Relaxed structures from a DFT study of H at the Σ7 (321)[-111] symmetric tilt grain boundary in fcc Rh

They can include metastable forms and reference structures, such as a clean host or a free molecule. Learned potentials proposed many of the starting structures, and made any amorphous part.

A periodic cell (1 H and 144 Rh atoms), relaxed in r2SCAN with the first 24 atoms held:
145
Lattice="8.7772 -4.1051 0 2.1943 8.2103 0 0 0 24.8754" pbc="T T T"
Rh 4.859 -0.434 0.525
Rh 2.664 3.671 0.525
Rh 9.247 3.671 0.525
Rh 2.851 1.184 0.847
Rh 9.433 1.184 0.847
Rh 7.239 5.289 0.847
Rh 9.316 -1.677 1.377
Rh 7.122 2.428 1.377
Rh 4.928 6.534 1.377
Rh 0.515 -0.152 1.903
Rh 7.097 -0.152 1.903
Rh 4.903 3.953 1.903
Rh 3.806 -0.152 22.973
Rh 1.611 3.953 22.973
Rh 8.194 3.953 22.973
Rh 6.025 -1.676 23.498
Rh 3.831 2.429 23.498
Rh 10.413 2.429 23.498
Rh 8.336 -2.921 24.029
Rh 6.142 1.184 24.029
Rh 3.947 5.289 24.029
Rh 1.568 -0.434 24.351
Rh 8.15 -0.434 24.351
Rh 5.956 3.671 24.351
Rh 7.135 -2.772 2.422
Rh 4.941 1.333 2.422
Rh 2.747 5.438 2.421
Rh 4.927 -1.33 2.945
Rh 2.733 2.775 2.945
Rh 9.316 2.775 2.944
Rh 2.73 0.142 3.406
Rh 9.313 0.142 3.404
Rh 7.118 4.247 3.406
Rh 0.547 1.615 3.933
Rh 7.13 1.616 3.933
Rh 4.936 5.72 3.934
Rh 7.131 -1.025 4.438
Rh 4.937 3.08 4.439
Rh 2.743 7.185 4.438
Rh 4.939 0.437 4.963
Rh 2.744 4.541 4.96
Rh 9.326 4.542 4.962
Rh 4.938 -2.209 5.464
Rh 2.744 1.896 5.464
Rh 9.326 1.896 5.463
Rh 2.734 -0.739 5.948
Rh 9.317 -0.738 5.943
Rh 7.122 3.366 5.948
Rh 0.55 0.743 6.482
Rh 7.133 0.743 6.482
Rh 4.939 4.847 6.484
Rh 7.124 -1.892 6.967
Rh 4.93 2.213 6.969
Rh 2.735 6.316 6.962
Rh 4.929 -0.433 7.47
Rh 2.736 3.672 7.467
Rh 9.317 3.672 7.466
Rh 2.735 1.029 7.992
Rh 9.32 1.028 7.988
Rh 7.123 5.134 7.992
Rh 9.318 -1.611 8.49
Rh 7.124 2.494 8.498
Rh 4.929 6.6 8.496
Rh 0.55 -0.142 9.018
Rh 7.136 -0.137 9.022
Rh 4.944 3.968 9.027
Rh 7.13 -2.777 9.483
Rh 4.939 1.334 9.491
Rh 2.749 5.44 9.484
Rh 4.926 -1.332 10.008
Rh 2.736 2.781 10.006
Rh 9.314 2.775 10.007
Rh 2.767 0.155 10.532
Rh 9.355 0.17 10.517
Rh 7.154 4.261 10.532
Rh 0.57 1.653 11.035
Rh 7.135 1.682 11.061
Rh 4.948 5.788 11.064
Rh 7.006 -1.173 11.579
Rh 4.822 2.925 11.592
Rh 2.634 7.038 11.585
Rh 5.003 0.435 11.909
Rh 2.822 4.55 11.904
Rh 9.388 4.53 11.906
H 8.79 -1.456 12.418
Rh 1.745 0.417 12.973
Rh 8.307 0.452 12.968
Rh 6.121 4.534 12.963
Rh 3.744 -1.191 13.292
Rh 1.577 2.937 13.325
Rh 8.128 2.926 13.299
Rh 6.053 -2.437 13.825
Rh 3.863 1.672 13.825
Rh 1.668 5.78 13.819
Rh 6.069 0.148 14.34
Rh 3.879 4.256 14.336
Rh 10.46 4.252 14.339
Rh 8.228 -1.333 14.89
Rh 6.037 2.772 14.869
Rh 3.844 6.872 14.871
Rh 1.661 1.316 15.396
Rh 8.244 1.328 15.393
Rh 6.054 5.431 15.39
Rh 3.858 -0.146 15.852
Rh 1.665 3.96 15.859
Rh 8.247 3.961 15.854
Rh 6.041 -1.614 16.38
Rh 3.848 2.49 16.379
Rh 10.431 2.488 16.38
Rh 8.233 -3.085 16.884
Rh 6.037 1.023 16.882
Rh 3.845 5.125 16.882
Rh 1.648 -0.441 17.411
Rh 8.23 -0.436 17.412
Rh 6.036 3.667 17.408
Rh 1.647 2.207 17.911
Rh 8.229 2.209 17.91
Rh 6.036 6.313 17.91
Rh 3.85 0.738 18.392
Rh 1.656 4.843 18.393
Rh 8.238 4.843 18.392
Rh 6.033 -0.742 18.93
Rh 3.839 3.362 18.93
Rh 10.421 3.362 18.93
Rh 8.235 -2.213 19.413
Rh 6.041 1.893 19.412
Rh 3.846 5.997 19.413
Rh 1.652 0.432 19.914
Rh 8.235 0.433 19.914
Rh 6.04 4.538 19.913
Rh 3.844 -1.027 20.437
Rh 1.651 3.078 20.438
Rh 8.233 3.078 20.437
Rh 6.035 -2.493 20.942
Rh 3.841 1.612 20.942
Rh 1.646 5.717 20.944
Rh 6.024 0.14 21.469
Rh 3.83 4.245 21.47
Rh 10.413 4.245 21.469
Rh 8.22 -1.331 21.931
Rh 6.026 2.774 21.931
Rh 3.831 6.879 21.931
Rh 1.65 1.332 22.453
Rh 8.233 1.332 22.453
Rh 6.038 5.437 22.453

A periodic cell (1 H and 144 Rh atoms), relaxed in r2SCAN with the first 24 atoms held:
145
Lattice="8.7772 -4.1051 0 2.1943 8.2103 0 0 0 24.8754" pbc="T T T"
Rh 4.859 -0.434 0.525
Rh 2.664 3.671 0.525
Rh 9.247 3.671 0.525
Rh 2.851 1.184 0.847
Rh 9.433 1.184 0.847
Rh 7.239 5.289 0.847
Rh 9.316 -1.677 1.377
Rh 7.122 2.428 1.377
Rh 4.928 6.534 1.377
Rh 0.515 -0.152 1.903
Rh 7.097 -0.152 1.903
Rh 4.903 3.953 1.903
Rh 3.806 -0.152 22.973
Rh 1.611 3.953 22.973
Rh 8.194 3.953 22.973
Rh 6.025 -1.676 23.498
Rh 3.831 2.429 23.498
Rh 10.413 2.429 23.498
Rh 8.336 -2.921 24.029
Rh 6.142 1.184 24.029
Rh 3.947 5.289 24.029
Rh 1.568 -0.434 24.351
Rh 8.15 -0.434 24.351
Rh 5.956 3.671 24.351
Rh 7.136 -2.772 2.422
Rh 4.942 1.334 2.423
Rh 2.748 5.438 2.422
Rh 4.929 -1.329 2.946
Rh 2.734 2.775 2.945
Rh 9.318 2.774 2.944
Rh 2.732 0.142 3.406
Rh 9.315 0.142 3.406
Rh 7.119 4.247 3.405
Rh 0.55 1.616 3.932
Rh 7.132 1.616 3.934
Rh 4.938 5.72 3.934
Rh 7.134 -1.024 4.44
Rh 4.94 3.08 4.439
Rh 2.745 7.185 4.439
Rh 4.942 0.437 4.964
Rh 2.748 4.541 4.963
Rh 9.33 4.545 4.954
Rh 4.941 -2.208 5.464
Rh 2.748 1.897 5.463
Rh 9.33 1.896 5.464
Rh 2.739 -0.74 5.947
Rh 9.322 -0.739 5.948
Rh 7.127 3.367 5.947
Rh 0.555 0.739 6.478
Rh 7.138 0.743 6.484
Rh 4.944 4.847 6.484
Rh 7.128 -1.891 6.969
Rh 4.936 2.213 6.97
Rh 2.74 6.316 6.968
Rh 4.934 -0.432 7.469
Rh 2.74 3.67 7.469
Rh 9.322 3.676 7.453
Rh 2.74 1.028 7.989
Rh 9.327 1.026 7.989
Rh 7.13 5.133 7.993
Rh 9.325 -1.618 8.492
Rh 7.131 2.498 8.495
Rh 4.939 6.598 8.497
Rh 0.563 -0.14 9.019
Rh 7.142 -0.139 9.023
Rh 4.951 3.966 9.031
Rh 7.141 -2.774 9.49
Rh 4.94 1.331 9.487
Rh 2.766 5.434 9.488
Rh 4.934 -1.328 10.009
Rh 2.741 2.771 10.009
Rh 9.339 2.799 9.991
Rh 9.367 0.123 10.539
Rh 2.774 0.154 10.534
Rh 7.161 4.276 10.538
Rh 0.561 1.668 11.058
Rh 7.107 1.686 11.064
Rh 4.954 5.786 11.061
H 8.928 1.7 11.358
Rh 7.017 -1.186 11.595
Rh 4.818 2.918 11.596
Rh 2.648 7.034 11.587
Rh 5.007 0.427 11.914
Rh 2.829 4.54 11.914
Rh 9.403 4.545 11.917
Rh 1.729 0.432 12.967
Rh 8.295 0.424 12.985
Rh 6.113 4.531 12.965
Rh 3.731 -1.191 13.29
Rh 1.542 2.92 13.289
Rh 8.131 2.941 13.328
Rh 6.044 -2.432 13.822
Rh 3.852 1.672 13.821
Rh 1.664 5.774 13.825
Rh 6.059 0.149 14.347
Rh 3.872 4.253 14.34
Rh 10.455 4.255 14.34
Rh 8.225 -1.335 14.872
Rh 6.027 2.769 14.871
Rh 3.835 6.876 14.867
Rh 1.654 1.327 15.388
Rh 8.236 1.325 15.399
Rh 6.042 5.431 15.388
Rh 3.848 -0.145 15.853
Rh 1.656 3.96 15.852
Rh 8.238 3.96 15.856
Rh 6.034 -1.616 16.379
Rh 3.84 2.489 16.379
Rh 10.424 2.489 16.379
Rh 8.226 -3.083 16.883
Rh 6.031 1.022 16.885
Rh 3.837 5.128 16.881
Rh 1.641 -0.437 17.407
Rh 8.224 -0.439 17.41
Rh 6.029 3.668 17.408
Rh 1.641 2.208 17.909
Rh 8.224 2.208 17.913
Rh 6.03 6.313 17.908
Rh 3.844 0.738 18.392
Rh 1.651 4.843 18.392
Rh 8.233 4.843 18.392
Rh 6.028 -0.743 18.929
Rh 3.834 3.362 18.928
Rh 10.417 3.362 18.929
Rh 8.231 -2.214 19.412
Rh 6.037 1.893 19.413
Rh 3.843 5.997 19.411
Rh 1.648 0.432 19.913
Rh 8.231 0.433 19.914
Rh 6.037 4.538 19.913
Rh 3.841 -1.027 20.436
Rh 1.647 3.078 20.437
Rh 8.23 3.078 20.438
Rh 6.032 -2.493 20.944
Rh 3.838 1.612 20.942
Rh 1.644 5.717 20.942
Rh 6.022 0.14 21.469
Rh 3.828 4.245 21.469
Rh 10.411 4.245 21.47
Rh 8.219 -1.331 21.931
Rh 6.024 2.774 21.931
Rh 3.83 6.879 21.931
Rh 1.649 1.331 22.452
Rh 8.232 1.331 22.453
Rh 6.037 5.437 22.452

A periodic cell (1 H and 144 Rh atoms), relaxed in r2SCAN with the first 24 atoms held:
145
Lattice="8.7772 -4.1051 0 2.1943 8.2103 0 0 0 24.8754" pbc="T T T"
Rh 4.859 -0.434 0.525
Rh 2.664 3.671 0.525
Rh 9.247 3.671 0.525
Rh 2.851 1.184 0.847
Rh 9.433 1.184 0.847
Rh 7.239 5.289 0.847
Rh 9.316 -1.677 1.377
Rh 7.122 2.428 1.377
Rh 4.928 6.534 1.377
Rh 0.515 -0.152 1.903
Rh 7.097 -0.152 1.903
Rh 4.903 3.953 1.903
Rh 3.806 -0.152 22.973
Rh 1.611 3.953 22.973
Rh 8.194 3.953 22.973
Rh 6.025 -1.676 23.498
Rh 3.831 2.429 23.498
Rh 10.413 2.429 23.498
Rh 8.336 -2.921 24.029
Rh 6.142 1.184 24.029
Rh 3.947 5.289 24.029
Rh 1.568 -0.434 24.351
Rh 8.15 -0.434 24.351
Rh 5.956 3.671 24.351
Rh 7.137 -2.772 2.421
Rh 4.943 1.333 2.422
Rh 2.749 5.438 2.422
Rh 4.931 -1.331 2.946
Rh 2.736 2.774 2.945
Rh 9.319 2.774 2.944
Rh 2.734 0.141 3.405
Rh 9.317 0.141 3.405
Rh 7.123 4.246 3.405
Rh 0.552 1.615 3.931
Rh 7.135 1.614 3.933
Rh 4.941 5.718 3.933
Rh 7.138 -1.027 4.44
Rh 4.943 3.078 4.439
Rh 2.749 7.183 4.438
Rh 4.946 0.435 4.963
Rh 2.751 4.539 4.962
Rh 9.334 4.541 4.961
Rh 4.946 -2.211 5.464
Rh 2.751 1.893 5.463
Rh 9.334 1.894 5.461
Rh 2.743 -0.741 5.945
Rh 9.326 -0.742 5.947
Rh 7.131 3.365 5.946
Rh 0.56 0.738 6.478
Rh 7.143 0.74 6.484
Rh 4.949 4.845 6.484
Rh 7.135 -1.895 6.969
Rh 4.94 2.21 6.967
Rh 2.745 6.315 6.964
Rh 4.94 -0.436 7.467
Rh 2.746 3.668 7.467
Rh 9.329 3.671 7.462
Rh 2.75 1.026 7.992
Rh 9.333 1.025 7.988
Rh 7.137 5.13 7.993
Rh 9.336 -1.615 8.496
Rh 7.139 2.492 8.494
Rh 4.947 6.597 8.496
Rh 0.568 -0.139 9.014
Rh 7.152 -0.141 9.026
Rh 4.957 3.963 9.028
Rh 7.149 -2.777 9.489
Rh 4.955 1.327 9.487
Rh 2.768 5.437 9.476
Rh 4.943 -1.331 10.004
Rh 2.75 2.77 10.006
Rh 9.331 2.78 9.994
Rh 2.781 0.155 10.538
Rh 9.354 0.156 10.531
Rh 7.172 4.26 10.539
Rh 7.142 1.686 11.05
Rh 0.566 1.669 11.055
Rh 4.968 5.788 11.054
Rh 7.016 -1.203 11.589
Rh 4.842 2.909 11.586
Rh 2.669 7.052 11.554
Rh 5.026 0.425 11.912
Rh 2.863 4.535 11.907
Rh 9.412 4.525 11.913
H 9.806 1.013 12.129
Rh 1.725 0.435 12.97
Rh 8.263 0.421 12.978
Rh 6.103 4.538 12.965
Rh 3.73 -1.181 13.292
Rh 1.544 2.916 13.298
Rh 8.103 2.933 13.295
Rh 6.043 -2.433 13.813
Rh 3.852 1.674 13.815
Rh 1.661 5.784 13.824
Rh 3.866 4.255 14.346
Rh 10.448 4.261 14.343
Rh 6.047 0.148 14.353
Rh 8.217 -1.337 14.877
Rh 6.021 2.773 14.87
Rh 3.828 6.878 14.867
Rh 1.648 1.328 15.39
Rh 8.223 1.331 15.394
Rh 6.037 5.434 15.387
Rh 3.839 -0.143 15.857
Rh 1.647 3.964 15.854
Rh 8.232 3.964 15.852
Rh 6.028 -1.615 16.378
Rh 3.833 2.491 16.379
Rh 10.413 2.492 16.375
Rh 8.22 -3.083 16.887
Rh 6.024 1.026 16.886
Rh 3.831 5.131 16.882
Rh 1.635 -0.436 17.408
Rh 8.219 -0.435 17.409
Rh 6.025 3.671 17.407
Rh 1.636 2.21 17.909
Rh 8.219 2.211 17.91
Rh 6.025 6.315 17.909
Rh 3.839 0.74 18.393
Rh 1.646 4.847 18.392
Rh 8.229 4.845 18.393
Rh 6.024 -0.741 18.928
Rh 3.83 3.365 18.928
Rh 10.413 3.364 18.931
Rh 8.227 -2.211 19.413
Rh 6.033 1.895 19.413
Rh 3.838 5.999 19.412
Rh 1.644 0.434 19.914
Rh 8.228 0.435 19.914
Rh 6.033 4.54 19.913
Rh 3.838 -1.026 20.437
Rh 1.644 3.079 20.437
Rh 8.226 3.079 20.438
Rh 6.029 -2.492 20.942
Rh 3.835 1.613 20.942
Rh 1.641 5.718 20.942
Rh 6.02 0.141 21.468
Rh 3.826 4.246 21.469
Rh 10.409 4.246 21.47
Rh 8.217 -1.33 21.931
Rh 6.022 2.775 21.931
Rh 3.828 6.88 21.931
Rh 1.648 1.332 22.452
Rh 8.231 1.332 22.452
Rh 6.036 5.437 22.452

A periodic cell (1 H and 144 Rh atoms), relaxed in r2SCAN with the first 24 atoms held:
145
Lattice="8.7772 -4.1051 0 2.1943 8.2103 0 0 0 24.8754" pbc="T T T"
Rh 4.859 -0.434 0.525
Rh 2.664 3.671 0.525
Rh 9.247 3.671 0.525
Rh 2.851 1.184 0.847
Rh 9.433 1.184 0.847
Rh 7.239 5.289 0.847
Rh 9.316 -1.677 1.377
Rh 7.122 2.428 1.377
Rh 4.928 6.534 1.377
Rh 0.515 -0.152 1.903
Rh 7.097 -0.152 1.903
Rh 4.903 3.953 1.903
Rh 3.806 -0.152 22.973
Rh 1.611 3.953 22.973
Rh 8.194 3.953 22.973
Rh 6.025 -1.676 23.498
Rh 3.831 2.429 23.498
Rh 10.413 2.429 23.498
Rh 8.336 -2.921 24.029
Rh 6.142 1.184 24.029
Rh 3.947 5.289 24.029
Rh 1.568 -0.434 24.351
Rh 8.15 -0.434 24.351
Rh 5.956 3.671 24.351
Rh 7.136 -2.772 2.421
Rh 4.942 1.333 2.422
Rh 2.748 5.438 2.422
Rh 4.929 -1.33 2.945
Rh 2.734 2.774 2.944
Rh 9.318 2.775 2.945
Rh 2.732 0.141 3.405
Rh 9.315 0.141 3.405
Rh 7.121 4.247 3.405
Rh 0.55 1.614 3.931
Rh 7.132 1.614 3.933
Rh 4.939 5.719 3.933
Rh 7.134 -1.026 4.438
Rh 4.94 3.079 4.439
Rh 2.746 7.184 4.438
Rh 4.942 0.435 4.962
Rh 2.748 4.54 4.962
Rh 9.331 4.541 4.962
Rh 4.942 -2.21 5.463
Rh 2.747 1.893 5.463
Rh 9.33 1.894 5.462
Rh 2.739 -0.741 5.946
Rh 9.321 -0.741 5.946
Rh 7.127 3.365 5.946
Rh 0.556 0.741 6.482
Rh 7.138 0.74 6.483
Rh 4.944 4.846 6.484
Rh 7.129 -1.894 6.965
Rh 4.935 2.21 6.966
Rh 2.741 6.315 6.965
Rh 4.935 -0.435 7.468
Rh 2.74 3.667 7.464
Rh 9.323 3.671 7.463
Rh 2.745 1.024 7.993
Rh 9.326 1.024 7.99
Rh 7.131 5.132 7.992
Rh 9.328 -1.615 8.496
Rh 7.132 2.493 8.495
Rh 4.939 6.596 8.497
Rh 0.563 -0.141 9.018
Rh 7.145 -0.141 9.023
Rh 4.951 3.962 9.024
Rh 7.142 -2.772 9.483
Rh 4.951 1.33 9.486
Rh 2.753 5.425 9.48
Rh 4.934 -1.331 10.007
Rh 2.741 2.77 10.005
Rh 9.319 2.775 9.986
Rh 2.778 0.154 10.537
Rh 9.359 0.151 10.534
Rh 7.161 4.257 10.533
Rh 0.567 1.681 11.06
Rh 7.148 1.674 11.055
Rh 4.957 5.781 11.054
Rh 2.67 7.048 11.547
Rh 7.025 -1.177 11.579
Rh 4.835 2.918 11.584
Rh 5.018 0.432 11.91
Rh 2.836 4.526 11.9
Rh 9.397 4.559 11.906
H 9.899 2.658 12.475
Rh 1.73 0.443 12.97
Rh 8.296 0.423 12.967
Rh 6.106 4.537 12.965
Rh 3.73 -1.183 13.285
Rh 1.542 2.931 13.293
Rh 8.107 2.929 13.3
Rh 6.04 -2.427 13.819
Rh 3.854 1.678 13.816
Rh 1.67 5.753 13.845
Rh 6.061 0.153 14.341
Rh 3.867 4.258 14.341
Rh 10.455 4.273 14.356
Rh 8.222 -1.332 14.87
Rh 6.027 2.772 14.87
Rh 3.839 6.885 14.871
Rh 1.656 1.331 15.393
Rh 8.23 1.324 15.394
Rh 6.04 5.436 15.386
Rh 3.85 -0.14 15.851
Rh 1.651 3.96 15.861
Rh 8.236 3.966 15.856
Rh 6.033 -1.612 16.378
Rh 3.837 2.494 16.38
Rh 10.421 2.493 16.386
Rh 8.225 -3.08 16.887
Rh 6.029 1.026 16.883
Rh 3.835 5.131 16.883
Rh 1.642 -0.435 17.409
Rh 8.223 -0.435 17.411
Rh 6.029 3.671 17.407
Rh 1.641 2.208 17.915
Rh 8.223 2.211 17.909
Rh 6.029 6.316 17.907
Rh 3.844 0.74 18.392
Rh 1.649 4.846 18.394
Rh 8.232 4.847 18.394
Rh 6.027 -0.741 18.928
Rh 3.833 3.365 18.928
Rh 10.416 3.365 18.933
Rh 8.23 -2.211 19.413
Rh 6.036 1.895 19.412
Rh 3.843 5.999 19.412
Rh 1.648 0.434 19.916
Rh 8.23 0.435 19.914
Rh 6.036 4.54 19.913
Rh 3.841 -1.026 20.437
Rh 1.647 3.08 20.438
Rh 8.229 3.08 20.438
Rh 6.032 -2.492 20.943
Rh 3.837 1.613 20.942
Rh 1.643 5.718 20.943
Rh 6.022 0.141 21.469
Rh 3.827 4.246 21.469
Rh 10.41 4.246 21.471
Rh 8.218 -1.33 21.931
Rh 6.024 2.775 21.931
Rh 3.83 6.88 21.931
Rh 1.649 1.332 22.454
Rh 8.231 1.332 22.453
Rh 6.037 5.437 22.453

A periodic cell (1 H and 144 Rh atoms), relaxed in r2SCAN with the first 24 atoms held:
145
Lattice="8.7772 -4.1051 0 2.1943 8.2103 0 0 0 24.8754" pbc="T T T"
Rh 4.859 -0.434 0.525
Rh 2.664 3.671 0.525
Rh 9.247 3.671 0.525
Rh 2.851 1.184 0.847
Rh 9.433 1.184 0.847
Rh 7.239 5.289 0.847
Rh 9.316 -1.677 1.377
Rh 7.122 2.428 1.377
Rh 4.928 6.534 1.377
Rh 0.515 -0.152 1.903
Rh 7.097 -0.152 1.903
Rh 4.903 3.953 1.903
Rh 3.806 -0.152 22.973
Rh 1.611 3.953 22.973
Rh 8.194 3.953 22.973
Rh 6.025 -1.676 23.498
Rh 3.831 2.429 23.498
Rh 10.413 2.429 23.498
Rh 8.336 -2.921 24.029
Rh 6.142 1.184 24.029
Rh 3.947 5.289 24.029
Rh 1.568 -0.434 24.351
Rh 8.15 -0.434 24.351
Rh 5.956 3.671 24.351
Rh 7.136 -2.771 2.422
Rh 4.942 1.333 2.422
Rh 2.747 5.439 2.421
Rh 4.928 -1.33 2.944
Rh 2.734 2.774 2.944
Rh 9.316 2.776 2.945
Rh 2.732 0.142 3.406
Rh 9.314 0.142 3.404
Rh 7.12 4.247 3.406
Rh 0.549 1.616 3.934
Rh 7.132 1.616 3.933
Rh 4.938 5.721 3.932
Rh 7.133 -1.024 4.439
Rh 4.939 3.08 4.438
Rh 2.745 7.187 4.439
Rh 4.941 0.437 4.963
Rh 2.747 4.544 4.955
Rh 9.329 4.543 4.962
Rh 4.941 -2.208 5.463
Rh 2.747 1.896 5.463
Rh 9.329 1.898 5.462
Rh 2.738 -0.739 5.946
Rh 9.32 -0.737 5.945
Rh 7.125 3.367 5.947
Rh 0.554 0.743 6.483
Rh 7.136 0.744 6.483
Rh 4.942 4.848 6.484
Rh 7.128 -1.892 6.968
Rh 4.932 2.213 6.968
Rh 2.738 6.319 6.964
Rh 4.933 -0.434 7.467
Rh 2.736 3.678 7.457
Rh 9.321 3.674 7.468
Rh 2.741 1.028 7.99
Rh 9.323 1.03 7.99
Rh 7.127 5.133 7.99
Rh 9.323 -1.608 8.49
Rh 7.13 2.494 8.498
Rh 4.937 6.598 8.497
Rh 0.557 -0.138 9.021
Rh 7.143 -0.139 9.027
Rh 4.947 3.966 9.023
Rh 7.136 -2.773 9.487
Rh 4.952 1.326 9.488
Rh 2.751 5.442 9.481
Rh 4.934 -1.33 10.008
Rh 2.756 2.779 9.992
Rh 9.32 2.777 10.008
Rh 2.777 0.141 10.534
Rh 9.346 0.173 10.529
Rh 7.161 4.261 10.534
Rh 0.543 1.657 11.049
Rh 7.145 1.679 11.061
Rh 4.954 5.786 11.062
Rh 7.019 -1.184 11.59
Rh 4.849 2.928 11.584
Rh 2.633 7.029 11.588
H 2.051 2.499 11.66
Rh 5.017 0.435 11.911
Rh 9.394 4.536 11.912
Rh 2.828 4.558 11.908
Rh 1.729 0.412 12.979
Rh 8.306 0.427 12.967
Rh 6.12 4.537 12.967
Rh 3.744 -1.186 13.292
Rh 1.557 2.943 13.348
Rh 8.123 2.914 13.291
Rh 6.051 -2.436 13.822
Rh 3.862 1.663 13.826
Rh 1.659 5.775 13.821
Rh 6.067 0.146 14.339
Rh 3.875 4.253 14.34
Rh 10.455 4.254 14.34
Rh 8.221 -1.338 14.875
Rh 6.033 2.77 14.868
Rh 3.839 6.872 14.87
Rh 1.655 1.318 15.4
Rh 8.239 1.324 15.389
Rh 6.046 5.429 15.39
Rh 3.852 -0.147 15.853
Rh 1.658 3.96 15.863
Rh 8.241 3.959 15.852
Rh 6.034 -1.616 16.382
Rh 3.842 2.489 16.379
Rh 10.425 2.488 16.379
Rh 8.227 -3.085 16.884
Rh 6.033 1.022 16.881
Rh 3.839 5.126 16.883
Rh 1.642 -0.441 17.412
Rh 8.225 -0.438 17.409
Rh 6.032 3.667 17.407
Rh 1.643 2.208 17.912
Rh 8.226 2.207 17.908
Rh 6.031 6.312 17.91
Rh 3.846 0.737 18.392
Rh 1.652 4.845 18.397
Rh 8.234 4.842 18.392
Rh 6.029 -0.743 18.929
Rh 3.836 3.361 18.93
Rh 10.418 3.361 18.93
Rh 8.232 -2.214 19.412
Rh 6.038 1.892 19.412
Rh 3.844 5.996 19.413
Rh 1.649 0.432 19.915
Rh 8.232 0.433 19.913
Rh 6.037 4.537 19.914
Rh 3.842 -1.028 20.437
Rh 1.648 3.078 20.438
Rh 8.231 3.077 20.437
Rh 6.033 -2.494 20.942
Rh 3.839 1.611 20.942
Rh 1.644 5.717 20.945
Rh 6.023 0.14 21.469
Rh 3.828 4.244 21.47
Rh 10.411 4.245 21.469
Rh 8.219 -1.332 21.931
Rh 6.025 2.773 21.931
Rh 3.83 6.879 21.931
Rh 1.649 1.332 22.453
Rh 8.232 1.332 22.453
Rh 6.038 5.436 22.452

A periodic cell (1 H and 143 Rh atoms), relaxed in r2SCAN with the first 24 atoms held:
144
Lattice="8.7772 -4.1051 0 2.1943 8.2103 0 0 0 24.8754" pbc="T T T"
Rh 4.859 -0.434 0.525
Rh 2.664 3.671 0.525
Rh 9.247 3.671 0.525
Rh 2.851 1.184 0.847
Rh 9.433 1.184 0.847
Rh 7.239 5.289 0.847
Rh 9.316 -1.677 1.377
Rh 7.122 2.428 1.377
Rh 4.928 6.534 1.377
Rh 0.515 -0.152 1.903
Rh 7.097 -0.152 1.903
Rh 4.903 3.953 1.903
Rh 3.806 -0.152 22.973
Rh 1.611 3.953 22.973
Rh 8.194 3.953 22.973
Rh 6.025 -1.676 23.498
Rh 3.831 2.429 23.498
Rh 10.413 2.429 23.498
Rh 8.336 -2.921 24.029
Rh 6.142 1.184 24.029
Rh 3.947 5.289 24.029
Rh 1.568 -0.434 24.351
Rh 8.15 -0.434 24.351
Rh 5.956 3.671 24.351
Rh 7.13 -2.774 2.432
Rh 4.936 1.331 2.434
Rh 2.743 5.438 2.435
Rh 4.92 -1.33 2.952
Rh 2.726 2.774 2.951
Rh 9.312 2.775 2.954
Rh 2.721 0.14 3.423
Rh 9.304 0.141 3.415
Rh 7.111 4.248 3.418
Rh 0.538 1.613 3.946
Rh 7.12 1.616 3.945
Rh 4.927 5.723 3.95
Rh 7.121 -1.026 4.451
Rh 4.925 3.081 4.453
Rh 2.733 7.18 4.47
Rh 4.927 0.436 4.982
Rh 2.731 4.538 4.978
Rh 9.312 4.541 4.979
Rh 4.922 -2.205 5.484
Rh 2.73 1.897 5.481
Rh 9.311 1.891 5.48
Rh 2.722 -0.729 5.988
Rh 9.304 -0.738 5.966
Rh 7.106 3.365 5.968
Rh 0.532 0.742 6.499
Rh 7.116 0.743 6.504
Rh 4.919 4.85 6.502
Rh 7.104 -1.891 6.985
Rh 4.911 2.217 6.994
Rh 2.716 6.31 7.002
Rh 4.915 -0.426 7.505
Rh 2.713 3.67 7.502
Rh 9.299 3.664 7.489
Rh 2.713 1.04 8.027
Rh 9.296 1.018 8.025
Rh 7.1 5.133 8.011
Rh 9.294 -1.603 8.516
Rh 7.105 2.489 8.527
Rh 4.903 6.59 8.539
Rh 0.535 -0.146 9.046
Rh 7.098 -0.139 9.064
Rh 4.909 3.972 9.067
Rh 7.116 -2.774 9.502
Rh 4.904 1.361 9.531
Rh 2.725 5.42 9.555
Rh 9.312 2.76 10.032
Rh 4.884 -1.338 10.052
Rh 2.698 2.81 10.07
Rh 2.743 0.145 10.549
Rh 7.147 4.26 10.538
Rh 9.353 0.15 10.588
Rh 0.517 1.654 11.034
Rh 7.085 1.719 11.097
Rh 4.874 5.742 11.091
Rh 6.986 -1.191 11.617
Rh 2.619 6.947 11.632
Rh 4.686 2.964 11.667
Rh 4.986 0.448 11.925
Rh 9.394 4.528 11.912
H 1.54 4.677 12.205
Rh 1.724 0.455 12.931
Rh 6.141 4.528 12.937
Rh 8.296 0.442 12.965
Rh 1.719 3.059 13.038
Rh 3.722 -1.207 13.257
Rh 8.139 2.924 13.304
Rh 1.726 5.742 13.717
Rh 6.052 -2.437 13.817
Rh 3.852 1.663 13.839
Rh 6.087 0.148 14.321
Rh 3.893 4.255 14.265
Rh 10.469 4.252 14.313
Rh 8.275 -1.337 14.82
Rh 3.844 6.879 14.824
Rh 6.046 2.772 14.852
Rh 1.665 1.342 15.333
Rh 8.259 1.319 15.379
Rh 6.058 5.431 15.368
Rh 3.864 -0.146 15.827
Rh 1.694 3.962 15.778
Rh 8.253 3.958 15.842
Rh 10.435 2.485 16.337
Rh 6.063 -1.613 16.354
Rh 3.854 2.494 16.358
Rh 3.853 5.128 16.847
Rh 8.247 -3.08 16.851
Rh 6.048 1.021 16.865
Rh 1.655 -0.434 17.372
Rh 8.247 -0.441 17.38
Rh 6.041 3.668 17.391
Rh 1.654 2.21 17.88
Rh 8.238 2.205 17.893
Rh 6.049 6.314 17.886
Rh 3.856 0.742 18.367
Rh 1.663 4.838 18.356
Rh 8.247 4.843 18.377
Rh 6.042 -0.744 18.913
Rh 3.843 3.366 18.91
Rh 10.428 3.36 18.903
Rh 8.243 -2.215 19.393
Rh 6.046 1.892 19.399
Rh 3.852 6.002 19.383
Rh 1.657 0.434 19.892
Rh 8.241 0.43 19.896
Rh 6.045 4.54 19.899
Rh 3.85 -1.025 20.421
Rh 1.655 3.078 20.423
Rh 8.238 3.077 20.425
Rh 6.039 -2.494 20.933
Rh 3.845 1.613 20.929
Rh 1.652 5.715 20.923
Rh 6.027 0.14 21.461
Rh 3.832 4.248 21.458
Rh 10.415 4.241 21.455
Rh 8.224 -1.333 21.922
Rh 6.028 2.775 21.923
Rh 3.835 6.88 21.918
Rh 1.651 1.33 22.441
Rh 8.236 1.33 22.44
Rh 6.04 5.437 22.444
